Relaxed structures from a DFT study of an O vacancy near the interface of amorphous ZrO2 on amorphous SiO2

They can include metastable forms and reference structures, such as a clean host or a free molecule. Learned potentials proposed many of the starting structures, and made any amorphous part.

A reaction's end (H2O149Si35Zr40, charge +2), relaxed in r2SCAN:
226
Lattice="11 0 0 0 11 0 0 0 24.5741" pbc="T T T"
Si 7.938 2.306 0.242
O 7.028 3.698 0.275
Zr 3.229 10.723 0.262
O 0.617 8.628 0.424
O 1.156 3.258 0.534
Zr 4.275 7.539 0.901
O 6.986 1.2 1.003
O 9.274 2.739 1.077
Zr 10.63 4.666 1.094
O 8.766 5.771 1.141
O 6.188 8.038 1.227
O 1.518 0.212 1.323
Zr 10.722 10.255 1.288
O 8.94 8.638 1.426
Zr 7.198 10.027 1.541
O 3.943 0.799 1.897
O 3.33 9.187 1.983
O 9.013 0.075 2.087
Zr 2.212 2.1 2.058
O 0.519 5.962 2.347
O 4.114 3.259 2.49
O 3.361 6.622 2.496
Zr 7.733 4.903 2.656
Zr 5.608 1.882 2.778
O 0.182 1.665 2.998
O 7.339 2.938 3.037
O 0.153 9.045 2.996
O 5.795 10.742 3.036
Zr 9.22 1.881 3.138
O 9.688 4.182 3.14
Zr 1.659 7.64 3.318
O 1.688 3.642 3.401
O 5.823 5.352 3.409
O 7.503 9.098 3.392
Zr 9.306 8.214 3.51
Zr 3.687 10.412 3.594
Zr 3.762 4.936 3.659
O 2.518 1.014 3.922
O 8.159 6.459 3.926
Zr 0.222 5.034 4.357
O 8.169 0.563 4.5
O 10.85 7.124 4.626
O 2.735 8.734 4.625
O 2.097 5.98 4.666
O 5.292 1.645 4.751
Zr 1.072 2.053 4.963
Zr 6.7 10.062 4.977
O 9.846 2.415 5.24
Zr 6.521 6.176 5.307
O 3.722 3.804 5.426
O 4.674 10.127 5.354
O 0.167 0.206 5.517
O 9.089 8.904 5.48
O 7.116 4.274 5.623
O 4.453 6.239 5.574
O 6.159 8.159 5.612
O 1.107 3.882 5.874
O 9.913 5.252 5.965
Zr 9.204 0.447 6.217
Zr 4.19 8.27 6.276
Zr 4.317 2.125 6.431
O 2.318 1.381 6.548
Zr 8.725 3.708 6.474
Zr 9.889 7.307 6.513
Zr 2.663 5.096 6.689
O 7.384 10.6 6.896
O 7.922 6.584 6.993
Zr 1.219 10.652 7.138
O 0.31 8.608 7.206
O 8.3 1.904 7.324
O 2.725 9.379 7.459
O 0.863 5.984 7.621
O 4.737 0.493 7.724
O 5.752 2.79 7.772
O 3.251 6.83 7.76
O 10.377 0.017 7.995
O 3.211 3.736 8.164
O 5.004 8.718 8.152
Zr 6.693 0.938 8.333
O 0.458 3.155 8.441
O 8.91 4.266 8.519
O 5.625 5.691 8.489
Zr 1.576 7.765 8.574
O 1.973 0.308 9.023
Zr 7.635 6.069 8.956
Zr 10.884 4.877 9.115
O 9.681 6.811 9.078
Zr 3.896 10.27 9.132
Zr 1.94 2.315 9.476
Zr 5.04 3.857 9.523
Zr 4.715 7.234 9.555
O 8.58 1.018 9.72
O 6.865 7.688 9.836
O 5.99 10.553 9.8
O 3.047 8.456 9.886
O 0.38 9.087 9.902
O 3.871 2.05 10.041
Zr 10.288 10.916 9.965
O 6.391 2.184 10.146
O 0.985 6.389 10.214
Zr 8.325 3.025 10.295
O 7.009 4.556 10.255
O 3.76 5.58 10.538
O 0.287 1.488 10.778
O 9.925 4.17 10.895
Zr 10.338 7.65 10.876
O 9.081 9.407 10.912
O 1.542 3.782 11.013
Zr 7.043 9.355 11.042
O 5.089 8.397 11.418
H 4.956 3.494 11.481
O 3.914 10.716 11.462
Zr 5.148 1.498 11.623
O 8.749 6.657 11.729
Zr 2.179 5.588 11.846
O 7.057 0.16 12.125
Zr 10.916 2.923 12.249
O 8.821 2.212 12.316
Si 4.185 9.378 12.342
O 0.583 7.063 12.564
O 3.4 2.138 12.959
O 7.184 8.211 13.041
O 2.911 8.684 13.048
Si 7.606 1.368 13.096
O 6.269 2.265 13.152
Si 8.302 7.003 13.218
H 3.796 2.91 13.401
O 3.316 5.995 13.444
O 0.722 1.672 13.55
O 0.889 4.355 13.485
O 5.187 9.767 13.609
Si 2.23 1.489 14.001
O 9.521 7.758 13.979
O 7.715 5.808 14.125
Si 0.106 7.466 14.087
O 2.498 10.932 14.084
Si 6.188 8.689 14.298
Si 2.301 9.38 14.397
O 8.086 0.796 14.52
O 0.793 8.848 14.539
O 9.632 4.182 14.714
Si 4.282 6.111 14.725
O 5.379 7.346 14.669
O 4.968 4.635 14.874
Si 0.201 4.665 14.955
O 0.368 6.268 15.129
O 2.616 2.28 15.326
Si 8.279 4.874 15.342
O 7.234 9.389 15.316
O 3.088 9.114 15.759
Si 7.97 10.796 15.784
O 7.166 3.836 15.904
Si 5.561 3.893 16.204
O 3.53 6.351 16.151
O 0.66 3.963 16.32
O 9.455 10.753 16.435
O 4.927 2.419 16.477
O 8.748 5.814 16.565
Si 3.386 1.978 16.723
O 7.071 0.322 17.017
O 3.146 0.44 17.094
O 0.385 1.417 17.123
Si 3.469 9.867 17.139
O 5.049 9.801 17.293
Si 0.937 2.908 17.533
O 5.088 4.755 17.507
Si 4.29 6.178 17.58
Si 10.109 0.573 17.688
O 2.543 2.864 17.784
O 5.465 7.265 17.784
Si 6.314 10.37 18.079
Si 8.888 5.747 18.179
O 2.729 9.106 18.332
O 9.174 1.691 18.434
O 10.255 6.477 18.608
O 7.149 9.058 18.562
O 8.76 4.228 18.686
O 3.233 6.477 18.767
O 10.442 10.493 18.84
O 0.19 3.318 18.908
O 7.709 6.517 18.908
Si 6.552 7.593 18.93
Si 9.63 3.014 19.271
O 5.965 0.211 19.406
Si 2.674 7.888 19.393
O 1.166 7.701 19.823
Si 10.667 7.197 19.995
Si 9.823 10.122 20.297
O 5.932 7.459 20.414
O 9.781 8.508 20.384
O 8.337 10.711 20.545
Si 6.879 0.377 20.731
O 3.529 8.339 20.701
O 9.418 2.849 20.875
O 6.989 1.957 21.021
O 10.531 6.101 21.192
O 10.784 10.823 21.396
Si 4.706 7.526 21.459
Si 8.12 2.76 21.846
O 4.069 6.101 21.888
O 6.116 10.684 21.973
O 7.602 4.229 22.28
Si 10.701 6.539 22.746
O 1.037 7.512 22.686
Si 0.331 0.306 22.823
O 0.906 1.837 22.775
O 5.311 8.315 22.76
O 2.521 4.042 22.921
O 5.099 4.06 23.131
Si 3.807 5.044 23.106
O 1.633 10.27 23.145
O 9.405 7.381 23.195
Si 6.044 9.698 23.225
O 8.33 1.975 23.271
Si 6.583 4.558 23.503
Si 1.89 2.76 23.69
Si 1.515 8.661 23.683
O 10.879 5.343 23.823
O 6.647 6.102 23.88
O 10.332 0.045 24.041
O 7.468 9.411 23.959
O 3.08 8.619 24.115
O 3.001 1.76 24.34
O 3.74 5.894 24.474
O 5.206 10.32 24.478
Zr 8.023 7.41 24.552

A reaction's end (H2O149Si35Zr40, charge +2), relaxed in r2SCAN:
226
Lattice="11 0 0 0 11 0 0 0 24.5741" pbc="T T T"
Si 7.905 2.265 0.228
Zr 3.217 10.686 0.229
O 6.99 3.654 0.255
O 0.6 8.605 0.415
O 1.144 3.201 0.504
Zr 4.263 7.504 0.882
O 6.951 1.16 0.992
O 9.241 2.696 1.062
Zr 10.616 4.602 1.071
O 8.757 5.713 1.123
O 6.178 7.975 1.228
O 1.513 0.175 1.277
Zr 10.705 10.237 1.277
O 8.924 8.587 1.425
Zr 7.168 9.967 1.533
O 3.926 0.758 1.869
Zr 2.192 2.051 2.03
O 3.3 9.138 1.972
O 8.973 0.025 2.065
O 0.505 5.909 2.324
O 4.089 3.225 2.476
O 3.348 6.575 2.476
Zr 7.732 4.857 2.644
Zr 5.582 1.839 2.734
O 0.141 1.556 2.958
O 7.312 2.896 3.025
O 0.143 9.013 2.978
O 5.764 10.687 3.024
Zr 9.184 1.822 3.124
O 9.67 4.121 3.12
Zr 1.638 7.596 3.284
O 1.612 3.56 3.376
O 5.827 5.301 3.414
O 7.483 9.055 3.391
Zr 9.292 8.186 3.502
Zr 3.78 4.91 3.65
Zr 3.669 10.361 3.578
O 2.484 0.95 3.874
O 8.155 6.42 3.913
Zr 0.198 4.98 4.321
O 8.149 0.504 4.493
O 10.849 7.087 4.6
O 2.732 8.662 4.597
O 5.266 1.591 4.708
O 2.081 5.916 4.654
Zr 1.034 1.978 4.922
Zr 6.659 10.017 4.968
O 9.846 2.33 5.21
Zr 6.53 6.125 5.309
O 3.678 3.741 5.383
O 4.634 10.092 5.368
O 0.178 0.123 5.539
O 4.452 6.165 5.537
O 9.107 8.893 5.473
O 6.125 8.107 5.574
O 7.161 4.243 5.657
O 1.06 3.813 5.856
O 9.891 5.207 5.915
Zr 9.204 0.332 6.189
Zr 4.153 8.185 6.241
Zr 4.284 2.066 6.374
O 2.317 1.314 6.475
Zr 8.767 3.633 6.493
Zr 9.912 7.256 6.49
Zr 2.584 5.02 6.649
O 7.349 10.533 6.884
O 7.948 6.601 6.989
O 0.282 8.58 7.228
Zr 1.239 10.655 7.187
O 8.317 1.808 7.285
O 2.711 9.336 7.448
O 5.806 2.763 7.667
O 0.783 5.924 7.661
O 3.178 6.763 7.702
O 4.714 0.533 7.795
O 10.399 0.041 8.032
O 3.255 3.612 8.05
O 4.989 8.605 8.107
Zr 6.724 0.881 8.333
O 5.608 5.677 8.385
O 0.515 3.156 8.471
O 8.902 4.205 8.532
Zr 1.543 7.711 8.573
Zr 7.648 6.046 8.928
O 2.128 0.369 9.029
Zr 3.963 10.141 9.078
O 9.653 6.76 9.165
Zr 5.09 3.808 9.261
Zr 10.877 4.823 9.265
Zr 1.941 2.334 9.552
Zr 4.689 7.138 9.577
O 8.518 1.028 9.716
O 6.084 10.385 9.675
O 6.829 7.585 9.878
O 3.039 8.383 9.862
O 0.359 9.117 9.91
Zr 10.246 10.916 9.993
O 6.22 2.144 10.153
O 6.911 4.524 10.185
O 0.964 6.424 10.252
O 3.809 2.595 10.37
Zr 8.203 2.983 10.354
O 3.711 5.567 10.56
O 0.281 1.471 10.795
O 1.328 3.885 10.949
Zr 10.317 7.666 10.912
O 9.048 9.415 10.928
O 9.763 4.143 10.952
Zr 7.017 9.305 11.056
O 3.974 10.658 11.345
O 5.054 8.331 11.418
Zr 4.88 1.522 11.781
O 8.743 6.69 11.795
Zr 2.13 5.598 11.9
O 6.938 0.113 12.143
H 5.575 5.717 12.217
O 8.751 2.138 12.315
Zr 10.845 2.905 12.286
Si 4.145 9.338 12.302
H 5.978 5.246 12.624
O 0.532 7.053 12.605
O 3.216 1.954 12.789
O 6.21 2.328 13.047
O 2.826 8.722 12.986
Si 7.499 1.339 13.071
O 7.145 8.209 13.086
Si 8.277 7.019 13.283
O 0.863 4.352 13.469
O 3.25 6.036 13.49
O 0.614 1.699 13.607
O 5.11 9.756 13.582
Si 2.179 1.491 13.933
Si 0.065 7.434 14.141
O 9.487 7.77 14.058
O 2.333 10.918 14.137
O 7.712 5.805 14.176
Si 6.117 8.699 14.309
Si 2.262 9.365 14.394
O 7.908 0.839 14.542
O 0.785 8.782 14.612
O 9.608 4.127 14.681
O 5.321 7.361 14.691
Si 4.242 6.113 14.757
O 4.978 4.67 14.895
Si 0.175 4.614 14.953
O 0.322 6.213 15.154
O 2.597 2.275 15.263
O 7.137 9.42 15.333
Si 8.273 4.826 15.356
O 3.134 9.077 15.705
Si 7.866 10.826 15.802
O 7.147 3.801 15.908
Si 5.536 3.873 16.199
O 3.497 6.326 16.188
O 0.616 3.902 16.315
O 4.908 2.393 16.43
O 9.371 10.783 16.403
Si 3.362 1.946 16.644
O 8.785 5.733 16.582
O 3.141 0.403 17.022
O 6.997 0.316 17.069
O 0.358 1.358 17.125
Si 3.44 9.83 17.106
O 5.005 9.736 17.359
Si 0.924 2.846 17.521
O 5.057 4.7 17.526
Si 4.281 6.135 17.601
Si 10.059 0.545 17.674
O 2.53 2.807 17.742
O 5.48 7.2 17.783
Si 6.266 10.333 18.121
Si 8.915 5.709 18.195
O 2.65 9.067 18.273
O 9.151 1.67 18.443
O 10.286 6.445 18.604
O 7.131 9.031 18.578
O 8.77 4.208 18.743
O 3.23 6.458 18.788
O 10.363 10.437 18.808
O 0.196 3.264 18.907
O 7.744 6.511 18.901
Si 6.557 7.552 18.929
Si 9.639 2.977 19.287
Si 2.66 7.88 19.373
O 5.917 0.157 19.457
O 1.17 7.685 19.862
Si 10.672 7.167 19.997
Si 9.786 10.078 20.285
O 5.935 7.393 20.411
O 9.768 8.465 20.386
O 8.303 10.66 20.571
O 3.552 8.356 20.651
Si 6.856 0.35 20.757
O 9.433 2.796 20.893
O 6.988 1.935 21.005
O 10.526 6.059 21.184
Si 4.692 7.508 21.43
O 10.764 10.791 21.366
Si 8.12 2.723 21.841
O 4.02 6.101 21.87
O 6.099 10.699 22.028
O 7.611 4.194 22.277
O 0.901 1.793 22.745
Si 10.694 6.487 22.738
O 1.032 7.454 22.694
O 5.298 8.293 22.736
Si 0.316 0.265 22.794
O 2.509 4.011 22.901
O 5.087 4.048 23.076
Si 3.788 5.025 23.076
O 1.615 10.224 23.114
O 9.404 7.333 23.192
Si 6.035 9.658 23.233
O 8.305 1.926 23.263
Si 6.569 4.526 23.48
Si 1.886 2.717 23.656
Si 1.496 8.623 23.673
O 10.864 5.283 23.808
O 6.636 6.068 23.864
O 10.324 0.01 24.021
O 7.461 9.359 23.955
O 3.065 8.586 24.098
O 3.004 1.719 24.299
O 3.733 5.859 24.455
Zr 8.02 7.361 24.543
O 5.205 10.24 24.514

A reaction's end (H2O149Si35Zr40, charge +2), relaxed in r2SCAN:
226
Lattice="11 0 0 0 11 0 0 0 24.5741" pbc="T T T"
O 7.031 3.672 0.128
Zr 8.052 7.353 0.094
Si 8.007 2.361 0.207
Zr 3.284 10.749 0.223
O 0.76 8.666 0.501
O 1.221 3.27 0.562
Zr 4.344 7.571 0.89
O 7.049 1.232 0.952
O 9.322 2.783 1.099
Zr 10.627 4.638 1.144
O 1.591 0.262 1.294
O 6.258 8.006 1.259
Zr 10.786 10.314 1.295
O 9.034 8.697 1.418
O 8.736 5.825 1.459
Zr 7.255 10.052 1.498
O 3.972 0.842 1.887
O 3.347 9.205 1.937
O 9.051 0.113 2.048
Zr 2.247 2.112 2.083
O 0.649 5.885 2.326
O 4.192 3.326 2.498
O 3.456 6.654 2.49
Zr 5.686 1.919 2.69
O 0.226 1.54 3.037
O 7.392 3.002 3.004
O 0.225 9.112 3.006
O 5.825 10.757 2.957
Zr 9.271 1.889 3.146
Zr 7.878 4.981 3.134
Zr 1.688 7.646 3.244
O 9.817 4.139 3.256
O 7.544 9.111 3.358
O 1.681 3.553 3.461
Zr 9.359 8.278 3.452
Zr 3.711 10.42 3.539
Zr 3.934 5.003 3.667
O 5.94 5.46 3.653
O 2.59 1.016 3.977
O 8.325 6.621 4.341
O 8.202 0.586 4.438
Zr 0.379 4.987 4.385
O 10.918 7.096 4.487
O 2.76 8.729 4.574
O 5.446 1.663 4.67
O 2.199 5.973 4.664
Zr 6.689 10.112 4.896
Zr 1.141 1.973 5.039
O 9.995 2.34 5.265
O 4.681 10.187 5.295
O 3.927 3.868 5.397
O 9.287 9.078 5.405
O 7.576 4.368 5.509
O 6.168 8.184 5.566
Zr 6.526 6.201 5.67
O 4.469 6.309 5.659
O 0.324 0.156 5.824
O 1.286 3.84 5.917
O 10.185 5.262 6.131
Zr 9.242 0.344 6.155
Zr 4.15 8.379 6.247
Zr 9.843 7.283 6.306
Zr 4.526 2.156 6.361
Zr 9.002 3.623 6.623
Zr 2.79 5.162 6.646
O 2.495 1.579 6.676
O 7.322 10.614 6.79
O 8.043 6.703 7.116
O 0.487 8.021 7.233
O 8.398 1.814 7.254
Zr 0.832 10.066 7.408
O 2.789 9.664 7.493
O 4.895 0.524 7.652
O 5.971 2.839 7.702
O 3.242 6.97 7.657
O 3.469 3.691 8.003
O 9.851 10.453 7.973
O 5.097 8.751 8.072
O 0.059 2.959 8.248
O 1.291 5.457 8.162
O 5.805 5.731 8.225
Zr 6.806 0.895 8.307
Zr 1.925 2.225 8.516
O 8.791 4.165 8.671
Zr 1.675 7.376 8.915
O 1.071 0.406 8.959
Zr 7.804 6.065 9.043
Zr 4.006 10.332 9.084
Zr 5.126 3.969 9.294
O 9.842 6.5 9.319
Zr 10.845 4.597 9.379
Zr 4.886 7.315 9.467
O 3.468 1.413 9.66
O 0.456 8.934 9.709
O 8.44 1.171 9.751
O 3.182 8.434 9.842
O 6.094 10.483 9.773
O 6.966 7.642 9.885
Zr 10.187 10.954 9.958
O 3.835 5.632 10.202
O 6.002 2.291 10.256
O 6.86 4.686 10.323
O 1.579 3.516 10.407
Zr 8.034 3.021 10.524
O 1.095 6.201 10.668
O 9.124 9.363 10.816
H 1.522 2.753 11.025
Zr 10.397 7.696 11.009
O 9.844 3.872 11.085
Zr 7.085 9.362 11.139
H 4.067 3.616 11.164
O 10.69 1.26 11.382
O 5.142 8.31 11.427
O 3.891 10.581 11.405
Zr 4.318 1.621 11.559
Zr 2.534 5.07 11.681
O 8.919 6.685 12.014
Si 4.191 9.277 12.332
O 7.423 10.917 12.308
O 2.587 2.107 12.499
O 8.182 2.395 12.572
Zr 10.3 2.657 12.735
O 0.384 7.833 12.685
O 5.644 1.728 13.028
O 2.951 8.644 13.145
Si 7.16 1.221 13.194
O 0.824 4.239 13.221
O 3.438 5.854 13.241
O 7.249 8.223 13.162
Si 8.39 7.078 13.47
O 5.225 9.768 13.524
Si 1.994 1.516 13.912
O 0.404 1.713 14.046
O 2.295 10.942 13.973
O 7.753 5.851 14.311
Si 0.075 7.684 14.253
Si 6.152 8.706 14.318
O 9.468 7.836 14.421
O 9.645 4.105 14.508
Si 2.362 9.423 14.465
Si 4.317 6.06 14.597
O 5.34 7.341 14.579
O 7.587 0.959 14.726
Si 0.257 4.652 14.713
O 5.087 4.646 14.811
O 0.45 6.234 14.86
O 0.943 8.836 14.967
O 2.804 2.282 15.066
Si 8.375 4.785 15.364
O 7.037 9.445 15.452
O 3.382 9.294 15.706
Si 7.7 10.886 15.931
O 7.213 3.825 15.956
O 3.46 6.307 15.959
O 0.687 3.952 16.085
Si 5.588 3.925 16.185
O 9.238 10.919 16.449
O 4.942 2.464 16.468
Si 3.38 2.029 16.554
O 9.148 5.489 16.579
O 3.048 0.523 16.997
O 0.298 1.476 17.071
O 6.856 0.341 17.219
Si 3.359 9.96 17.183
Si 0.898 2.974 17.367
O 5.061 4.843 17.428
Si 4.19 6.226 17.421
O 2.504 2.938 17.576
O 5.295 7.386 17.647
Si 10.008 0.681 17.673
O 4.787 9.907 17.843
O 2.394 9.102 18.148
Si 8.941 5.759 18.164
O 7.618 6.597 18.358
Si 6.179 10.431 18.359
O 9.142 1.835 18.45
O 3.077 6.5 18.56
O 0.166 3.491 18.719
O 10.21 6.588 18.685
O 7.02 9.087 18.706
Si 6.447 7.572 18.773
O 10.355 10.585 18.811
O 8.716 4.373 18.95
Si 2.599 7.914 19.244
Si 9.677 3.13 19.284
O 5.968 0.306 19.678
O 1.202 7.675 19.949
Si 10.671 7.256 20.075
O 5.931 7.165 20.257
Si 9.857 10.206 20.312
O 3.653 8.386 20.399
O 9.831 8.597 20.439
O 8.386 10.776 20.65
Si 6.981 0.523 20.9
O 9.639 2.896 20.897
O 7.168 2.108 21.049
O 10.484 6.156 21.262
Si 4.732 7.549 21.281
O 10.885 10.9 21.358
Si 8.334 2.865 21.863
O 3.967 6.249 21.873
O 6.272 10.953 22.231
O 7.794 4.333 22.265
O 5.398 8.46 22.474
Si 0.403 0.33 22.813
O 0.977 1.861 22.805
Si 10.685 6.56 22.819
O 1.056 7.481 22.774
O 5.181 4.187 22.915
O 2.577 4.096 22.95
Si 3.86 5.124 23.052
O 1.691 10.269 23.142
Si 6.114 9.713 23.219
O 8.539 2.049 23.27
O 9.44 7.439 23.309
Si 6.66 4.603 23.401
Si 1.966 2.795 23.705
Si 1.584 8.658 23.709
O 6.716 6.139 23.83
O 10.795 5.332 23.882
O 10.402 0.029 24.022
O 7.503 9.343 23.979
O 3.171 8.619 24.053
O 3.093 1.786 24.311
O 3.871 5.911 24.463
O 5.255 10.21 24.532

A reaction's end (H2O149Si35Zr40, charge +2), relaxed in r2SCAN:
226
Lattice="11 0 0 0 11 0 0 0 24.5741" pbc="T T T"
Zr 7.999 7.378 0.03
Si 7.949 2.395 0.13
O 6.974 3.703 0.056
Zr 3.227 10.802 0.186
O 0.644 8.723 0.426
O 1.143 3.296 0.531
O 7.006 1.278 0.915
Zr 4.286 7.617 0.869
O 9.269 2.825 1.007
Zr 10.585 4.699 1.113
O 6.205 8.026 1.192
Zr 10.739 10.377 1.241
O 1.56 0.303 1.25
O 8.993 8.751 1.344
O 8.688 5.901 1.435
Zr 7.226 10.095 1.451
O 3.952 0.889 1.832
O 9.011 0.166 2.008
Zr 2.231 2.17 2.022
O 3.277 9.238 1.963
O 0.634 5.945 2.281
O 4.185 3.386 2.455
O 3.449 6.716 2.51
Zr 5.67 1.975 2.619
O 0.207 1.652 2.932
O 0.202 9.178 2.936
O 5.802 10.789 2.925
O 7.366 3.069 2.959
Zr 9.243 1.965 3.068
Zr 7.847 5.061 3.13
O 9.799 4.2 3.185
Zr 1.699 7.753 3.241
O 7.503 9.121 3.283
O 1.691 3.62 3.427
Zr 9.34 8.31 3.359
Zr 3.715 10.483 3.521
Zr 3.936 5.053 3.662
O 5.924 5.513 3.671
O 2.581 1.077 3.907
Zr 0.377 5.077 4.315
O 8.344 6.678 4.315
O 8.159 0.659 4.373
O 10.947 7.198 4.417
O 5.416 1.69 4.598
O 2.699 8.836 4.623
O 2.199 6.021 4.677
Zr 6.705 10.125 4.837
Zr 1.129 2.075 4.934
O 9.981 2.42 5.184
O 9.226 9.152 5.29
O 4.696 10.216 5.286
O 3.892 3.867 5.372
O 0.267 0.232 5.516
O 7.568 4.434 5.486
O 6.185 8.213 5.554
O 4.46 6.336 5.666
Zr 6.536 6.232 5.756
O 1.238 3.874 5.918
O 10.173 5.368 5.978
Zr 9.237 0.441 6.061
Zr 9.857 7.399 6.218
Zr 4.523 2.139 6.289
Zr 4.194 8.394 6.272
O 2.444 1.478 6.585
Zr 9.038 3.727 6.562
Zr 2.778 5.18 6.637
O 7.322 10.707 6.744
O 8.122 6.849 7.095
O 0.483 8.215 7.143
Zr 0.978 10.243 7.062
O 8.521 1.882 7.277
O 2.794 9.525 7.542
O 6.04 2.786 7.574
O 4.832 0.58 7.704
O 3.352 6.914 7.75
O 9.981 10.449 7.765
O 3.511 3.656 7.954
O 1.232 5.651 8.049
O 5.983 5.742 8.033
O 5.133 8.768 8.069
Zr 6.851 0.932 8.261
Zr 2.065 2.154 8.485
O 9.126 4.429 8.463
O 0.339 3.026 8.576
O 1.135 0.352 8.722
Zr 1.686 7.607 8.763
Zr 7.935 6.122 9.013
Zr 5.301 4.054 9.144
Zr 4.089 10.304 9.124
Zr 0.014 4.761 9.448
O 9.907 6.707 9.374
Zr 4.878 7.25 9.491
O 6.131 10.513 9.736
O 8.405 1.149 9.77
O 3.383 1.389 9.794
Zr 10.275 10.843 9.768
O 6.933 7.617 9.873
O 3.221 8.442 9.871
O 0.467 9.056 9.853
O 7.106 4.595 10.12
O 4.236 5.439 10.181
O 5.815 2.438 10.394
O 1.148 6.52 10.511
Zr 8.063 2.892 10.775
O 9.129 9.364 10.795
O 1.5 4.024 10.974
Zr 10.439 7.735 11.038
O 10.975 1.096 11.11
O 9.867 3.792 11.092
Zr 7.103 9.356 11.101
O 5.15 8.325 11.431
O 3.997 10.611 11.47
Zr 4.258 1.637 11.648
O 8.876 6.641 11.847
Zr 0.323 2.715 12.129
H 4.566 4.04 12.074
Zr 1.958 5.622 12.225
Si 4.219 9.269 12.365
O 7.31 10.817 12.395
O 2.479 2.053 12.601
O 7.914 2.369 12.643
H 4.653 3.765 12.771
O 0.527 7.053 12.825
O 2.837 8.702 13.002
O 7.196 8.102 13.104
O 5.485 1.514 13.171
Si 7.06 1.139 13.288
Si 8.325 6.928 13.317
O 3.416 6.035 13.499
O 0.903 4.431 13.568
O 5.159 9.62 13.663
O 0.37 1.866 13.958
Si 1.922 1.477 14.059
O 7.728 5.682 14.142
O 2.15 10.903 14.092
O 9.461 7.685 14.21
Si 0.036 7.412 14.363
Si 6.215 8.608 14.352
Si 2.252 9.35 14.396
O 7.516 0.897 14.809
Si 4.351 6.067 14.819
O 5.468 7.256 14.795
O 0.799 8.758 14.756
O 9.638 4.152 14.938
O 5.013 4.584 14.947
Si 0.2 4.58 15.071
O 2.795 2.183 15.192
O 0.353 6.184 15.34
O 7.195 9.339 15.4
Si 8.275 4.869 15.452
O 3.227 9.08 15.634
Si 7.805 10.78 15.921
O 7.183 3.835 16.047
O 3.56 6.301 16.218
O 0.797 3.837 16.349
Si 5.576 3.814 16.278
O 9.374 10.838 16.34
O 5.034 2.299 16.456
Si 3.489 1.852 16.619
O 8.649 5.94 16.612
O 3.25 0.318 16.987
O 0.451 1.288 17.113
Si 3.478 9.741 17.088
O 7.048 0.116 17.298
Si 1.05 2.757 17.538
O 5.003 9.552 17.492
Si 10.091 0.543 17.624
O 4.981 4.585 17.586
O 2.654 2.689 17.726
Si 4.287 6.057 17.657
O 5.554 7.026 17.887
Si 8.962 5.786 18.195
O 2.555 8.99 18.163
Si 6.242 10.156 18.295
O 9.226 1.697 18.388
O 9.003 4.229 18.547
O 10.303 6.584 18.598
O 3.204 6.43 18.796
O 7.097 8.878 18.805
O 10.332 10.424 18.766
O 0.345 3.172 18.933
O 7.8 6.377 19.107
Si 6.57 7.373 19.087
Si 9.753 2.991 19.22
Si 2.656 7.878 19.336
O 5.848 0.046 19.577
O 1.209 7.698 19.943
Si 10.686 7.237 20.03
Si 9.795 10.145 20.273
O 9.812 8.541 20.446
O 5.9 7.163 20.535
O 3.64 8.446 20.508
O 8.305 10.703 20.571
Si 6.862 0.396 20.784
O 9.469 2.879 20.812
O 7.023 1.989 20.912
O 10.493 6.129 21.211
O 10.784 10.921 21.306
Si 4.64 7.571 21.439
Si 8.148 2.8 21.744
O 3.8 6.292 21.944
O 7.59 4.267 22.115
O 6.154 10.868 22.135
Si 0.325 0.365 22.749
O 0.902 1.896 22.74
O 1.001 7.521 22.731
O 5.27 8.428 22.681
Si 10.639 6.584 22.763
O 2.459 4.143 22.943
O 5.056 4.213 22.925
Si 3.742 5.147 23.096
O 1.62 10.313 23.077
O 8.39 2.032 23.175
O 9.372 7.449 23.226
Si 6.043 9.736 23.245
Si 6.565 4.611 23.328
Si 1.867 2.823 23.667
O 6.697 6.146 23.739
Si 1.501 8.714 23.662
O 10.745 5.376 23.848
O 7.463 9.398 23.949
O 10.335 0.097 23.973
O 3.076 8.684 24.069
O 3.018 1.835 24.268
O 3.791 5.925 24.511
O 5.219 10.29 24.551
